Relaxed structures: Pnma BaI2(001) on Fm-3m HfO2(111)

2 cells of BaI2(001) on 9 of HfO2(111), with [1-10] along [10-1]; the film is strained by +4.0% and +1.1% in the plane and −2.0% along its normal. The learned potential PET-MAD placed the film on the substrate, for up to three pairs of terminations. DFT then relaxed up to 6 Å on each side of the interface, with the rest of the substrate held and the rest of the film rigid, and the same atoms of each slab alone.

The interface (16 Ba, 63 Hf, 32 I and 126 O atoms), relaxed in r2SCAN+rVV10:
237
Lattice="10.6871 0 0 -5.3435 9.2553 0 0 0 53.76" pbc="T T F"
O 0.002 2.056 6.667
O 3.564 2.056 6.667
O 7.127 2.056 6.667
O -1.779 5.141 6.667
O 1.783 5.141 6.667
O 5.346 5.141 6.667
O -3.56 8.227 6.667
O 0.002 8.227 6.667
O 3.564 8.227 6.667
Hf 1.778 3.079 7.465
Hf 5.341 3.079 7.465
Hf 8.903 3.079 7.465
Hf -0.003 6.164 7.465
Hf 3.559 6.164 7.465
Hf 7.122 6.164 7.465
Hf -1.784 9.249 7.465
Hf 1.778 9.249 7.465
Hf 5.341 9.249 7.465
O 1.782 1.027 8.198
O 5.345 1.027 8.198
O 8.907 1.027 8.198
O 0.001 4.112 8.198
O 3.563 4.112 8.198
O 7.126 4.112 8.198
O -1.78 7.197 8.198
O 1.782 7.197 8.198
O 5.345 7.197 8.198
O -1.781 3.083 9.599
O 1.781 3.083 9.599
O 5.344 3.083 9.599
O -3.562 6.168 9.599
O 0 6.168 9.599
O 3.562 6.168 9.599
O -5.343 9.254 9.599
O -1.781 9.254 9.599
O 1.781 9.254 9.599
Hf 1.775 1.026 10.341
Hf 5.337 1.026 10.341
Hf 8.9 1.026 10.341
Hf -0.006 4.111 10.341
Hf 3.556 4.111 10.341
Hf 7.119 4.111 10.341
Hf -1.787 7.197 10.341
Hf 1.775 7.197 10.341
Hf 5.337 7.197 10.341
O 0 2.055 11.069
O 3.562 2.055 11.069
O 7.124 2.055 11.069
O -1.782 5.14 11.069
O 1.781 5.14 11.069
O 5.343 5.14 11.069
O -3.563 8.225 11.069
O 0 8.225 11.069
O 3.562 8.225 11.069
O 1.781 1.028 12.537
O 5.343 1.028 12.537
O 8.906 1.028 12.537
O 0 4.114 12.537
O 3.562 4.114 12.537
O 7.125 4.114 12.537
O -1.781 7.199 12.537
O 1.781 7.199 12.537
O 5.344 7.199 12.537
Hf 0 2.057 13.264
Hf 3.562 2.057 13.264
Hf 7.125 2.057 13.264
Hf -1.781 5.142 13.264
Hf 1.781 5.142 13.264
Hf 5.343 5.142 13.264
Hf -3.562 8.227 13.264
Hf 0 8.227 13.264
Hf 3.562 8.227 13.264
O 0 0 13.991
O 3.562 0 13.991
O 7.125 0 13.991
O -1.781 3.085 13.991
O 1.781 3.085 13.991
O 5.343 3.085 13.991
O -3.562 6.17 13.991
O 0 6.17 13.991
O 3.562 6.17 13.991
O 0 2.057 15.445
O 3.562 2.057 15.445
O 7.125 2.057 15.445
O -1.781 5.142 15.445
O 1.781 5.142 15.445
O 5.343 5.142 15.445
O -3.562 8.227 15.445
O 0 8.227 15.445
O 3.562 8.227 15.445
Hf 0 0 16.172
Hf 3.562 0 16.172
Hf 7.125 0 16.172
Hf -1.781 3.085 16.172
Hf 1.781 3.085 16.172
Hf 5.343 3.085 16.172
Hf -3.562 6.17 16.172
Hf 0 6.17 16.172
Hf 3.562 6.17 16.172
O 1.781 1.028 16.899
O 5.343 1.028 16.899
O 8.906 1.028 16.899
O 0 4.114 16.899
O 3.562 4.114 16.899
O 7.125 4.114 16.899
O -1.781 7.199 16.899
O 1.781 7.199 16.899
O 5.344 7.199 16.899
O 0 0 18.354
O 3.562 0 18.354
O 7.125 0 18.354
O -1.781 3.085 18.354
O 1.781 3.085 18.354
O 5.343 3.085 18.354
O -3.562 6.17 18.354
O 0 6.17 18.354
O 3.562 6.17 18.354
Hf 1.781 1.028 19.081
Hf 5.343 1.028 19.081
Hf 8.906 1.028 19.081
Hf 0 4.114 19.081
Hf 3.562 4.114 19.081
Hf 7.125 4.114 19.081
Hf -1.781 7.199 19.081
Hf 1.781 7.199 19.081
Hf 5.344 7.199 19.081
O 0 2.057 19.808
O 3.562 2.057 19.808
O 7.125 2.057 19.808
O -1.781 5.142 19.808
O 1.781 5.142 19.808
O 5.343 5.142 19.808
O -3.562 8.227 19.808
O 0 8.227 19.808
O 3.562 8.227 19.808
O 8.907 0.918 21.211
O 1.844 1.018 21.233
O 0.073 4.178 21.209
O 5.266 0.966 21.288
O 7.081 4.132 21.266
O 5.345 7.236 21.308
O -1.719 7.294 21.314
O 3.48 4.113 21.404
O 1.71 7.185 21.358
Hf -0.047 2.007 21.867
Hf 7.17 2.087 22.019
Hf -1.768 5.034 22.048
Hf 5.354 5.151 21.959
Hf -3.538 8.247 21.992
Hf 0 8.265 22.011
Hf 3.554 2.079 22.103
Hf 1.734 5.14 22.079
Hf 3.576 8.265 22.079
O -1.707 3.006 22.422
O -3.49 6.194 22.638
O 5.393 2.992 22.693
O 0.069 0.089 22.802
O 7.151 0.075 22.766
O 3.539 6.285 22.807
O 3.526 0.103 22.944
O 1.422 2.949 22.904
O -0.064 6.038 22.922
O 5.394 5.117 23.979
O 3.449 2.605 24.147
O -2.09 4.743 24.128
O 7.262 2.201 24.181
O 1.914 5.012 24.241
O -3.593 8.091 24.173
O 0.085 8.21 24.167
O 3.623 8.451 24.32
O -0.337 1.883 24.798
Hf 7.147 6.04 24.755
Hf 7.091 0.134 24.894
Hf 5.278 3.173 24.864
Hf 3.595 6.17 24.919
Hf 1.494 2.971 24.97
Hf 0.167 6.172 24.978
Hf -5.16 9.09 24.995
Hf -1.715 9.078 24.974
O 1.964 0.971 25.473
O 5.212 1.103 25.507
Hf 8.725 3.087 25.474
O -1.735 7.034 25.51
O -0.08 4.243 25.654
O 5.375 7.02 25.703
O 1.844 7.157 25.697
O 6.856 4.224 25.93
O 4.036 4.491 25.982
O 8.106 1.193 26.302
Ba 5.419 5.306 28.099
I -4.982 8.993 28.088
I 2.027 3.361 28.33
I -1.915 3.964 28.367
I -0.643 8.162 28.522
Ba 7.782 0.636 28.773
I 3.066 6.861 30.236
I 5.472 2.595 30.302
Ba 2.538 0.727 30.714
Ba 0.041 5.369 30.811
I -3.547 6.419 31.256
I 9.676 1.618 31.545
I 3.083 4.037 33.038
I 0.411 8.665 33.038
Ba 6.619 2.998 33.544
Ba 3.947 7.626 33.544
I 1.749 0.175 34.06
I -0.923 4.802 34.06
I 8.874 1.204 35.501
I 6.202 5.831 35.501
Ba 1.334 3.01 36.014
Ba -1.338 7.637 36.014
I 4.87 1.968 36.522
I 2.198 6.596 36.522
I -1.81 4.286 38.276
I -4.482 8.913 38.276
Ba 8.012 0.695 38.786
Ba 5.34 5.323 38.786
I 2.197 3.519 39.299
I -0.474 8.147 39.299
I 5.759 2.489 40.742
I 3.087 7.116 40.742
Ba 2.614 0.683 41.256
Ba -0.057 5.311 41.256
I -0.92 1.722 41.761
I -3.592 6.35 41.761
I 3.07 4.022 43.457
I 0.398 8.65 43.457
Ba 6.547 2.943 44.206
Ba 3.875 7.571 44.206
I 1.592 0.076 44.476
I -1.079 4.704 44.476
Ba 1.32 3.003 46.19
Ba -1.352 7.63 46.19
I 8.832 1.179 46.266
I 6.161 5.807 46.266
I 4.442 1.722 47.048
I 1.77 6.35 47.048

The strained slab of Pnma BaI2(001) alone (16 Ba and 32 I atoms), relaxed in r2SCAN+rVV10:
48
Lattice="10.6871 0 0 -5.3435 9.2553 0 0 0 33.6" pbc="T T F"
I -2.209 4.043 7.176
I -4.882 8.671 7.175
I 2.181 3.495 7.93
I -0.491 8.124 7.93
Ba 8.019 0.693 8.007
Ba 5.347 5.321 8.007
I 5.641 2.406 9.736
I 2.969 7.033 9.735
Ba 2.58 0.642 9.993
Ba -0.093 5.27 9.992
I -0.895 1.716 10.76
I -3.567 6.344 10.76
I 3.128 4.041 12.439
I 0.456 8.669 12.439
Ba 6.664 3.002 12.945
Ba 3.992 7.63 12.945
I 1.794 0.179 13.461
I -0.878 4.807 13.461
I 8.919 1.208 14.902
I 6.247 5.836 14.902
Ba 1.379 3.014 15.414
Ba -1.293 7.642 15.414
I 4.915 1.973 15.923
I 2.243 6.6 15.923
I -1.765 4.29 17.676
I -4.437 8.918 17.676
Ba 8.057 0.7 18.187
Ba 5.385 5.327 18.187
I 2.242 3.523 18.7
I -0.429 8.151 18.7
I 5.804 2.493 20.142
I 3.132 7.121 20.142
Ba 2.659 0.688 20.657
Ba -0.012 5.315 20.657
I -0.875 1.726 21.162
I -3.547 6.354 21.162
I 3.115 4.027 22.858
I 0.443 8.654 22.858
Ba 6.592 2.948 23.607
Ba 3.92 7.575 23.607
I 1.637 0.08 23.877
I -1.034 4.708 23.877
Ba 1.365 3.007 25.591
Ba -1.307 7.635 25.591
I 8.877 1.183 25.667
I 6.206 5.811 25.667
I 4.487 1.727 26.449
I 1.815 6.354 26.449
